Relaxed surfaces of K4ZnBi2 (R-3m)

Miller indices refer to the conventional cell with roughly a = 6.1 Å, c = 28.2 Å. A slab's termination, or an adsorbate's site, needn't be the most stable one. Unless it was free, the lattice is the bulk crystal's, which may come from another functional.

A (0001) slab (4 Bi, 8 K and 2 Zn atoms), relaxed in r2SCAN+rVV10:
14
Lattice="6.0297 0 0 -3.0148 5.2219 0 0 0 32.5128" pbc="T T F"
K 0 0 7.874
Bi 0 3.481 8.838
K 3.015 1.741 10.16
Zn 0 3.481 11.385
K 0 0 12.755
Bi 0 3.481 13.933
K 3.015 1.741 15.034
K 0 3.481 17.479
Bi 3.015 1.741 18.58
K 0 0 19.758
Zn 3.015 1.741 21.128
K 0 3.481 22.352
Bi 3.015 1.741 23.675
K 0 0 24.639

A (10-11) slab (6 Bi, 12 K and 3 Zn atoms), relaxed in r2SCAN+rVV10:
21
Lattice="6.0297 0 0 -3.0148 9.863 0 0 0 29.7341" pbc="T T F"
K 3.015 1.072 7.924
K 0 5.923 8.623
Bi 0 2.493 9.31
Zn 3.015 9.828 9.667
Bi 3.015 7.315 10.047
K 3.015 3.88 10.882
K 0 8.8 11.625
K 0 1.906 12.946
K 3.015 6.906 13.737
Bi 3.015 3.433 14.487
Zn 3.015 0.922 14.867
Bi 0 8.273 15.247
K 0 4.8 15.997
K 3.015 9.8 16.788
K 3.015 2.906 18.109
K 0 7.827 18.852
Bi 0 4.391 19.687
Zn 0 1.878 20.067
Bi 3.015 9.213 20.424
K 3.015 5.783 21.112
K 3.015 0.771 21.811

A (1 0 -1 10) slab (10 Bi, 20 K and 5 Zn atoms), relaxed in r2SCAN+rVV10 with the first 21 atoms held:
35
Lattice="6.0297 0 0 0 19.9305 0 0 0 30.3656" pbc="T T F"
K 0 8.812 12.101
Bi 3.015 6.7 12.315
K 0 4.653 12.411
Zn 0 12.498 12.639
K 0 0.413 12.867
Bi 3.015 18.296 12.964
K 0 16.184 13.178
K 3.015 13.373 14.644
Bi 0 11.26 14.858
K 3.015 9.213 14.955
Zn 3.015 17.059 15.183
K 3.015 4.973 15.411
Bi 0 2.926 15.507
K 3.015 0.814 15.721
K 0 17.933 17.188
Bi 3.015 15.821 17.402
K 0 13.774 17.498
Zn 0 1.689 17.726
K 0 9.534 17.954
Bi 3.015 7.487 18.051
K 0 5.374 18.265
K 0 11.266 7.829
Bi 3.015 9.24 7.885
K 0 7.261 8.06
Zn 3.015 7.946 10.083
Bi 0 13.758 10.429
K 3.015 15.733 10.4
K 3.015 11.581 10.702
K 3.015 2.606 19.663
Bi 0 0.428 19.937
K 3.015 18.384 19.965
Zn 3.015 6.241 20.283
K 0 6.925 22.306
K 0 2.92 22.537
Bi 3.015 4.946 22.48

A (10-17) slab (8 Bi, 16 K and 4 Zn atoms), relaxed in r2SCAN+rVV10 with the first 10 atoms held:
28
Lattice="6.0297 0 0 -3.0148 15.579 0 0 0 29.5641" pbc="T T F"
K 0 7.947 12.022
Zn 0 11.495 13.155
K 0 15.043 14.288
Bi 0 1.583 14.422
K 3.015 3.619 14.661
K 3.015 7.876 14.903
Bi 0 9.912 15.142
K 3.015 12.031 15.276
Zn 0 0 16.409
K 0 3.548 17.542
K 0 7.037 7.78
Bi 3.015 9.023 7.935
K 0 11.035 8.198
Zn 3.015 7.397 9.901
K 3.015 10.859 11.099
Bi 0 13.076 11.164
K 3.015 14.945 11.497
K 0 3.937 11.769
Bi 3.015 5.806 11.9
Bi 3.015 5.689 17.665
K 0 7.558 17.795
K 0 12.129 18.068
Bi 3.015 13.998 18.4
K 3.015 0.636 18.465
Zn 3.015 4.098 19.663
K 0 0.46 21.366
Bi 3.015 2.472 21.629
K 0 4.458 21.784
